Relaxed crystal structures

Ti3Mn2Au (P4/mmm), relaxed in r2SCAN:
{"group": "P4/mmm", "cell": {"a": 3.036, "c": 10.021}, "sites": [["Ti", "1a", 0, 0, 0], ["Ti", "2g", 0, 0, 0.313], ["Mn", "2h", 0.5, 0.5, 0.1548], ["Au", "1d", 0.5, 0.5, 0.5]]}

Ti3Mn2Au (P-3m1), relaxed in r2SCAN:
{"group": "P-3m1", "cell": {"a": 4.499, "c": 5.448}, "sites": [["Au", "1a", 0, 0, 0], ["Mn", "2d", "1/3", "2/3", 0.3591], ["Ti", "1b", 0, 0, 0.5], ["Ti", "2d", "1/3", "2/3", 0.8334]]}
